Relaxed structures: amorphous Zr56Hf44 oxynitride with 50% N

A learned potential made each cell by melting and quenching, and DFT then relaxed it at 0 K.

A cell of the glass, with its volume free (Hf17N30O31Zr21), relaxed in r2SCAN+rVV10:
99
Lattice="10.8976 0 0 0 10.8976 0 0 0 10.8976" pbc="T T T"
O 7.492 5.831 0.129
O 10.573 6.902 0.246
Zr 9.055 1.698 0.288
O 5.602 3.814 0.648
Zr 3.141 10.277 0.552
Zr 6.002 7.726 0.695
N 9.649 10.769 0.907
N 9.472 3.725 1.041
O 2.233 5.814 0.993
O 7.746 8.841 1.123
N 7.141 1.686 1.227
O 4.946 9.389 1.16
N 4.231 1.082 1.255
N 1.359 2.21 1.397
Hf 0.839 4.238 1.581
Zr 1.286 7.724 1.64
Hf 4.474 5.277 1.857
Zr 7.417 3.729 2.001
N 1.86 9.898 2.063
Zr 8.99 9.593 2.535
Zr 5.795 0.195 2.624
Zr 0.743 0.616 2.732
Hf 3.289 2.251 2.717
N 5.477 6.981 2.655
O 10.541 8.208 2.732
N 2.902 4.229 2.836
O 8.405 5.351 3.049
O 2.564 7.205 3.171
N 5.818 4.413 3.257
N 0.247 5.4 3.304
N 7.636 10.747 3.692
N 7.986 2.816 3.844
N 4.89 1.553 3.917
O 10.205 10.683 3.873
Hf 6.9 6.181 4.038
O 8.204 7.982 4
N 2.155 1.309 4.199
N 10.571 2.363 4.243
Zr 4.192 7.953 4.198
N 5.135 9.811 4.161
Hf 9.641 4.23 4.314
Hf 2.106 5.435 4.281
Hf 10.226 7.397 4.584
Hf 8.9 1.208 4.747
Zr 6.133 3.048 4.832
Hf 3.652 0.202 5.132
Hf 6.924 9.282 5.075
N 3.565 6.388 5.527
O 2.987 9.156 5.53
O 1.478 4.139 5.719
N 6.925 4.838 5.739
N 9.516 5.89 5.699
O 1 6.864 5.718
N 5.979 7.492 5.664
Hf 0.909 2.135 5.887
O 9.991 8.887 5.906
O 4.474 3.668 6.057
O 7.421 1.819 6.481
Hf 5.107 5.551 6.543
O 9.979 1.03 6.648
O 1.589 0.32 6.669
N 9.852 3.68 6.836
Hf 2.535 7.639 6.915
N 4.247 0.977 6.958
Zr 0.35 5.277 7.047
N 6.9 9.874 7.032
Zr 8.294 5.274 7.197
Zr 10.735 10.054 7.237
Hf 6.145 0.759 7.871
O 1.769 2.763 7.889
Hf 3.853 3.037 7.895
Zr 6.026 8.267 7.888
Hf 8.915 2.29 8.011
O 4.067 8.573 8.033
N 1.396 9.011 7.973
O 6.643 6.243 8.106
Zr 3.01 10.506 8.179
N 4.272 5.093 8.355
N 1.669 6.332 8.39
O 9.88 6.198 8.556
N 5.704 2.751 8.852
O 8.189 4.051 9.029
O 9.835 9.187 8.975
O 4.963 0.042 9.423
Hf 0.453 7.745 9.375
N 7.846 0.806 9.478
O 10.307 1.997 9.458
Zr 5.994 4.832 9.683
O 6.794 8.529 9.724
N 2.201 0.385 9.824
Zr 2.792 5.413 9.898
Zr 1.414 2.265 9.992
O 3.19 3.364 10.005
Zr 8.359 9.79 10.207
O 0.733 4.379 10.39
Zr 9.38 5.289 10.519
Zr 5.6 1.756 10.727
O 1.929 8.351 10.69
N 4.708 6.228 10.819

A cell of the glass, with its volume free (Hf16N30O29Zr21), relaxed in r2SCAN+rVV10:
96
Lattice="10.8516 0 0 0 10.8516 0 0 0 10.8516" pbc="T T T"
O 7.788 0.868 0.078
Zr 7.946 5.122 0.171
N 1.123 6.115 0.241
O 8.603 8.584 0.165
Zr 1.899 1.775 0.255
O 5.629 9.621 0.276
N 4.699 1.61 0.42
Hf 0.09 4.286 0.537
Zr 10.238 7.331 0.511
N 3.119 7.895 0.877
O 4.541 5.637 0.959
Hf 5.189 7.774 1.028
Zr 4.656 3.564 1.211
Hf 8.867 2.052 1.421
N 2.593 3.611 1.421
O 1.975 0.219 1.468
N 9.408 5.688 1.543
Zr 5.966 0.407 1.558
N 0.022 2.578 1.729
O 7.443 3.683 1.689
Hf 2.524 5.805 1.679
O 9.51 0.066 1.754
Hf 1.842 9.181 1.844
N 0.012 8.242 2.398
O 7.318 1.49 2.72
O 5.983 7.634 2.799
Zr 1.318 3.127 3.239
N 1.083 5.176 3.173
N 5.297 10.321 3.221
N 4.981 3.855 3.268
Zr 9.663 9.588 3.318
O 3.507 6.491 3.431
Hf 6.932 3.378 3.659
Zr 9.576 6.424 3.698
O 7.493 5.39 3.757
Hf 5.44 6.001 3.826
O 2.447 9.568 3.776
N 8.401 8.154 3.957
N 2.759 1.969 4.434
Hf 6.435 9.025 4.465
Hf 3.852 0.076 4.691
O 0.033 2.478 4.768
Hf 2.062 6.165 4.824
O 10.544 10.157 5.01
O 7.979 2.463 5.124
N 0.293 7.198 5.148
O 5.332 1.617 5.328
Zr 4.114 3.354 5.334
N 5.785 7.273 5.409
O 5.945 4.48 5.588
Hf 1.428 9.084 5.574
O 7.72 10.354 5.721
N 9.237 5.337 5.844
O 5.02 9.719 5.899
N 2.714 4.696 5.962
O 2.932 7.726 5.966
Hf 1.497 1.768 6.147
Hf 9.563 3.346 6.075
Zr 7.251 6.047 6.241
N 2.354 10.751 6.383
Zr 6.925 1.201 6.454
Zr 9.499 9.935 6.922
Zr 10.417 6.825 7.06
Hf 4.639 7.941 7.145
O 3.281 2.539 7.238
N 0.427 3.316 7.237
O 8.559 7.849 7.173
O 10.808 0.732 7.365
N 0.34 8.879 7.419
N 8.474 2.328 7.691
N 6.344 6.437 7.965
Zr 1.955 4.488 8.07
N 5.853 1.177 8.346
N 1.011 6.215 8.304
O 5.972 9.025 8.412
O 3.707 6.67 8.546
Zr 1.467 10.363 8.533
N 3.225 9.191 8.732
O 8.691 10.002 8.799
Hf 10.432 2.357 8.875
Hf 4.314 2.412 8.986
Zr 7.651 7.927 9.154
O 2.99 0.936 9.398
Zr 7.371 2.259 9.445
O 3.598 4.218 9.431
Zr 5.22 5.624 9.443
Zr 4.762 10.303 9.376
O 9.047 6.362 9.669
Zr 2.054 7.508 9.654
N 1.066 3.379 9.843
N 6.146 3.804 9.944
N 0.294 0.76 9.976
N 0.601 8.915 10.374
N 9.128 3.324 10.45
N 6.51 6.788 10.64
Zr 9.686 10.271 10.597

A cell of the glass, with its volume free (Hf17N30O31Zr21), relaxed in r2SCAN+rVV10:
99
Lattice="10.835 0 0 0 10.835 0 0 0 10.835" pbc="T T T"
N 6.29 2.17 0.038
Zr 5.781 8.552 0.049
N 8.929 4.697 0.16
N 0.642 6.317 0.216
O 0.481 3.463 0.545
Zr 7.393 5.887 0.606
N 3.559 4.653 0.982
Zr 8.754 9.004 1.14
N 1.879 9.849 1.188
O 3.315 2.044 1.287
Hf 6.928 0.807 1.432
O 2.993 7.136 1.501
Hf 10.258 5.625 1.78
O 5.024 0.226 1.874
Zr 9.867 2.098 1.853
Hf 1.967 3.679 1.931
N 8.755 7.074 2.014
N 5.807 7.777 1.987
O 6.307 4.851 2.06
Hf 4.602 6.045 2.181
N 9.995 10.689 2.234
O 9.375 3.959 2.69
O 7.451 9.831 2.734
O 0.833 2.047 2.826
N 8.048 1.713 2.944
N 1.066 5.215 2.964
Zr 1.11 10.345 3.027
Hf 4.193 1.702 3.225
Hf 1.99 6.962 3.301
O 0.417 8.232 3.258
Zr 5.021 9.466 3.289
Zr 7.547 3.81 3.64
O 3.043 3.354 3.74
Zr 7.402 7.49 3.727
O 3.205 8.834 3.85
N 3.91 6.125 4.071
Hf 8.868 10.73 4.071
N 2.616 0.759 4.178
O 5.542 3.1 4.18
N 5.286 0.427 4.539
N 7.707 5.7 4.534
Zr 1.414 2.383 4.92
N 5.754 8.379 4.868
N 8.504 8.749 4.97
O 10.813 10.189 4.951
Hf 10.451 8.123 5.219
O 10.376 2.038 5.317
Zr 4.083 4.505 5.37
O 1.659 7.195 5.424
N 7.881 3.235 5.68
Hf 3.851 7.758 5.655
O 7.867 0.479 5.801
Zr 6.247 1.857 5.865
Zr 3.651 0.326 6.047
O 2.16 3.96 6.112
O 10.132 6.201 6.057
Zr 8.283 5.218 6.422
Zr 6.763 9.491 6.376
O 4.297 2.511 6.502
O 5.786 4.824 6.565
N 2.867 9.392 6.695
O 1.906 1.287 6.809
O 3.538 6.1 6.852
Zr 9.162 2.161 6.964
N 5.46 0.115 7.202
O 0.013 8.513 7.191
Hf 1.144 6.415 7.323
O 5.173 8.027 7.372
Hf 0.993 10.293 7.453
O 7.475 6.544 7.791
O 10.246 0.621 7.986
Zr 2.902 3.153 8.004
O 8.033 9.439 8.018
N 9.281 3.799 8.233
Hf 5.4 5.979 8.186
N 7.584 1.562 8.402
O 1.445 4.647 8.576
O 10.294 6.4 8.606
Hf 3.587 8.778 8.619
Hf 8.838 7.763 8.79
N 2.02 7.465 8.917
N 3.978 4.554 9.031
Zr 5.692 0.727 9.181
N 1.878 10.14 9.276
Zr 8.85 0.107 9.409
N 3.822 1.837 9.381
Hf 10.594 4.739 9.734
Hf 7.871 3.201 9.776
O 6.429 4.72 9.836
N 4.594 7.17 9.871
N 4.535 10.02 10.039
N 9.905 9.153 10.191
Zr 2.834 6.002 10.274
N 7.58 7.627 10.387
Hf 4.635 3.366 10.622
Zr 0.999 8.539 10.576
Zr 2.972 0.288 10.814
O 9.043 1.694 10.816
N 7.296 10.272 10.773

A cell of the glass, with its volume free (Hf16N30O29Zr21), relaxed in r2SCAN+rVV10:
96
Lattice="10.8469 0 0 0 10.8469 0 0 0 10.8469" pbc="T T T"
Zr 8.231 4.806 0.103
O 7.554 2.828 0.15
N 4.729 3.158 0.209
O 2 0.325 0.371
Hf 0.371 5.116 0.401
O 3.484 5.712 0.379
Hf 3.854 1.283 0.623
Zr 8.921 8.466 0.614
Zr 8.75 1.27 0.666
Hf 0.994 2.133 1.106
N 9.341 6.346 1.062
Hf 5.111 4.877 1.204
O 2.321 8.443 1.199
N 10.256 3.309 1.538
N 7.786 10.207 1.494
N 5.108 10.797 1.512
O 6.958 4.684 2.012
Zr 4.119 9.042 2.003
O 10.71 0.636 2.238
O 2.702 2.248 2.21
N 1.007 5.647 2.262
Zr 1.046 9.588 2.341
N 9.999 8.744 2.421
O 4.557 7.149 2.687
N 8.138 1.684 2.804
O 4.037 4.654 2.938
Hf 6.493 0.355 3.037
Hf 10.316 6.719 2.994
O 2.827 10.214 3.093
Zr 9.731 2.757 3.424
Hf 2.578 6.075 3.444
O 1.386 7.809 3.611
Zr 9.399 10.567 3.663
O 5.021 1.615 3.804
Zr 7.428 4.813 3.928
Hf 3.582 2.957 4.02
O 9.445 4.791 3.978
N 5.274 9.541 4.224
N 7.141 6.655 4.512
Hf 5.268 7.538 4.5
O 0.375 9.971 4.517
O 7.639 10.405 4.569
Hf 3.629 0.021 4.895
O 1.727 5.001 4.956
N 9.958 1.414 5.05
O 10.118 7.06 5.068
N 2.418 1.726 5.219
N 3.44 7.12 5.25
O 7.474 3.49 5.488
Hf 1.351 8.359 5.641
N 4.319 3.992 5.764
Hf 10.843 5.479 6.189
N 2.567 9.831 6.234
Zr 0.701 0.465 6.277
Zr 6.4 10.176 6.294
Zr 8.187 7.146 6.395
N 4.724 0.629 6.654
Hf 8.848 2.259 6.682
Zr 3.161 5.743 6.718
O 10.345 3.67 6.941
O 7.618 0.685 7.014
Zr 6.1 4.162 6.977
Zr 3.36 2.4 7.065
N 1.339 6.774 7.054
N 7.783 8.906 7.177
N 6.487 6.154 7.284
N 0.051 9.441 7.286
N 9.589 6.37 7.623
N 10.157 1.139 7.916
O 2.147 4.014 7.884
O 5.238 8.95 7.937
N 2.014 1.057 8.13
O 7.477 3.1 8.11
Zr 3.725 10.299 8.096
Zr 8.845 10.304 8.313
N 4.78 3.297 8.379
Zr 0.027 7.672 8.473
N 3.886 6.302 8.697
Zr 0.263 3.024 8.837
Hf 5.87 7.147 8.921
O 2.251 9.138 9.172
Zr 0.839 10.714 9.422
Zr 6.212 2.198 9.521
Hf 3.405 4.315 9.629
N 4.785 0.536 9.747
N 7.648 0.476 9.805
N 9.852 4.314 9.805
O 1.06 6.641 10.038
N 10.092 9.286 9.974
O 7.251 8.322 10.117
Zr 2.915 7.492 10.219
O 10.6 1.419 10.416
O 6.348 5.641 10.391
N 1.65 3.507 10.503
Hf 6.259 10.051 10.684
O 4.709 8.445 10.845

A cell of the glass, with its volume free (Hf17N30O31Zr21), relaxed in r2SCAN+rVV10:
99
Lattice="10.8756 0 0 0 10.8756 0 0 0 10.8756" pbc="T T T"
N 8.226 6.942 0.043
N 4.453 0.831 0.116
Zr 4.077 7.307 0.089
O 7.175 1.372 0.161
Zr 0.065 2.858 0.545
O 7.247 9.707 0.459
Hf 7.804 5.01 0.824
Zr 8.884 10.861 0.955
Hf 2.612 0.611 1.054
O 1.704 3.881 1.134
Hf 0.628 8.741 1.183
Zr 5.518 2.331 1.28
N 9.462 4.114 1.581
Zr 1.81 5.831 1.578
O 0.075 6.811 1.625
O 5.598 7.138 1.59
Hf 7.354 8.047 1.566
N 2.779 7.686 1.823
N 6.354 4.258 2.132
O 0.903 1.724 2.368
N 3.651 1.999 2.371
O 1.737 10.118 2.378
N 10.099 9.394 2.569
O 9.203 0.994 2.701
O 3.395 4.915 2.76
O 8.389 6.814 2.856
N 6.315 1.529 3.057
Hf 9.818 5.352 3.089
Hf 2.113 3.234 3.19
Zr 5.07 5.814 3.151
N 7.257 9.32 3.34
Zr 0.092 0.172 3.641
N 0.885 4.978 3.643
Zr 2.884 8.731 3.653
O 4.381 10.077 3.79
Hf 7.739 0.385 4.034
Hf 7.045 3.418 3.988
Zr 4.449 1.258 4.116
Hf 9.058 8.402 4.207
N 4.461 7.434 4.472
N 8.748 4.573 4.715
N 5.88 4.917 4.811
Zr 5.91 8.944 4.929
N 2.973 2.903 5.023
O 1.525 10.218 4.959
O 8.227 2.015 5.095
O 2.001 7.636 5.168
O 0.273 1.894 5.257
N 9.56 10.179 5.253
O 5.615 2.498 5.376
N 10.376 7.388 5.425
Zr 0.868 5.799 5.528
O 7.443 7.673 5.489
N 6.688 10.703 5.827
O 3.759 0.634 6.056
Hf 9.521 3.114 6.143
Hf 4.361 4.124 6.146
Zr 7.438 5.717 6.148
Zr 0.523 9.006 6.294
Zr 1.94 1.626 6.388
Hf 3.656 7.187 6.425
N 2.614 5.416 6.782
Hf 5.536 1.199 6.994
O 4.981 8.636 7.027
N 10.767 4.656 7.063
N 5.405 5.876 7.227
Zr 8.439 10.563 7.161
N 8.008 3.848 7.408
O 2.237 8.278 7.564
O 9.562 1.413 7.7
O 1.579 0.061 7.816
N 4.836 3.06 7.831
O 2.086 2.929 8.038
O 10.177 9.501 7.96
N 7.982 6.575 8.086
N 7.02 0.855 8.42
Zr 6.153 7.599 8.445
O 4.361 0.433 8.524
Zr 1.391 4.913 8.498
O 7.565 9.184 8.57
Hf 9.228 5.068 8.668
Zr 3.093 9.653 8.758
Hf 5.95 4.482 8.884
O 10.682 6.598 9.002
Hf 8.318 2.138 9.28
Zr 9.247 8 9.406
Hf 0.343 0.053 9.511
Zr 3.586 2.215 9.452
O 10.754 3.979 9.726
N 4.797 8.812 9.797
O 5.479 6.182 9.91
N 7.725 4.034 9.965
Zr 6.001 10.702 9.988
N 1.683 1.598 10.434
O 4.787 3.526 10.417
O 2.521 6.051 10.389
N 9.788 1.296 10.513
N 1.935 9.738 10.452
N 10.108 9.5 10.692

A cell of the glass, with its volume free (Hf16N30O29Zr21), relaxed in r2SCAN+rVV10:
96
Lattice="10.8767 0 0 0 10.8767 0 0 0 10.8767" pbc="T T T"
O 2.107 6.552 0.049
Zr 8.9 3.506 0.121
Hf 7.484 0.4 0.15
N 2.532 3.81 0.361
N 3.373 9.434 0.426
O 5.259 6.706 0.632
O 10.855 5.137 0.72
O 9.995 7.953 0.847
Hf 5.359 8.764 0.829
N 9.251 10.479 0.807
Zr 2.63 1.746 0.906
O 5.046 4.061 0.912
O 10.568 2.519 1.206
Zr 3.508 5.435 1.315
O 7.506 2.064 1.387
Zr 6.701 5.275 1.475
Zr 0.635 6.982 1.703
N 6.714 10.039 1.74
N 1.5 0.236 1.78
O 8.696 4.542 1.957
Hf 8.358 8.737 2.027
Hf 10.454 0.689 2.052
O 4.119 1.638 2.273
Hf 0.173 4.142 2.531
Hf 2.758 9.671 2.594
N 1.952 5.424 2.679
N 7.386 6.933 2.661
O 4.487 8.486 2.696
Zr 6.134 2.055 2.894
O 10.274 6.32 3.171
N 1.571 8.136 3.205
O 6.691 4.048 3.342
O 4.562 5.773 3.274
O 1.294 2.605 3.385
O 9.673 9.183 3.531
O 9.879 0.984 3.941
Zr 8.495 5.416 3.979
Hf 5.938 7.719 4.005
O 9.866 3.814 4.144
Hf 3.044 1.787 4.19
O 7.028 0.991 4.278
Zr 2.764 6.628 4.257
N 3.171 10.682 4.438
N 4.867 2.595 4.723
Hf 5.27 4.66 4.817
Hf 10.787 7.823 4.822
N 7.249 8.886 4.867
Zr 8.571 10.525 5
Zr 0.001 2.372 5.295
O 1.204 6.158 5.346
N 6.582 6.163 5.33
O 4.216 7.978 5.411
N 9.441 6.375 5.671
N 2.095 2.5 5.964
N 3.706 5.368 5.966
N 1.343 8.868 6.019
Zr 6.053 1.52 6.161
O 9.584 8.999 6.211
Hf 3.278 9.61 6.199
Zr 7.892 7.55 6.425
N 10.269 0.881 6.63
O 10.757 3.929 6.619
N 7.466 0.077 6.728
Zr 1.896 4.61 6.72
N 7.535 2.759 6.819
N 4.694 0.081 7.307
Hf 4.669 6.766 7.341
Zr 0.26 9.981 7.252
Zr 9.793 5.465 7.592
Zr 3.101 1.778 7.679
N 7.795 5.452 7.798
N 6.323 7.934 7.833
Zr 8.65 1.33 7.901
O 2.156 10.806 7.855
O 5.035 2.709 7.98
Hf 6.393 9.933 8.111
N 3.479 8.271 8.225
N 1.002 6.01 8.313
N 2.444 3.662 8.523
Hf 6.859 3.782 8.467
O 9.061 7.42 8.617
N 5.141 5.367 8.826
N 8.246 10.415 9.127
Zr 1.831 7.633 9.18
O 0.416 9.108 9.169
O 10.145 3.953 9.318
Zr 7.087 6.633 9.414
Hf 3.639 10.293 9.518
N 7.827 2.251 9.645
Zr 4.152 3.677 9.722
N 3.435 1.433 9.925
Hf 1.071 4.63 9.922
Zr 9.367 8.948 9.999
O 5.642 10.204 10.028
N 7.462 4.893 10.476
O 7.497 8.152 10.833
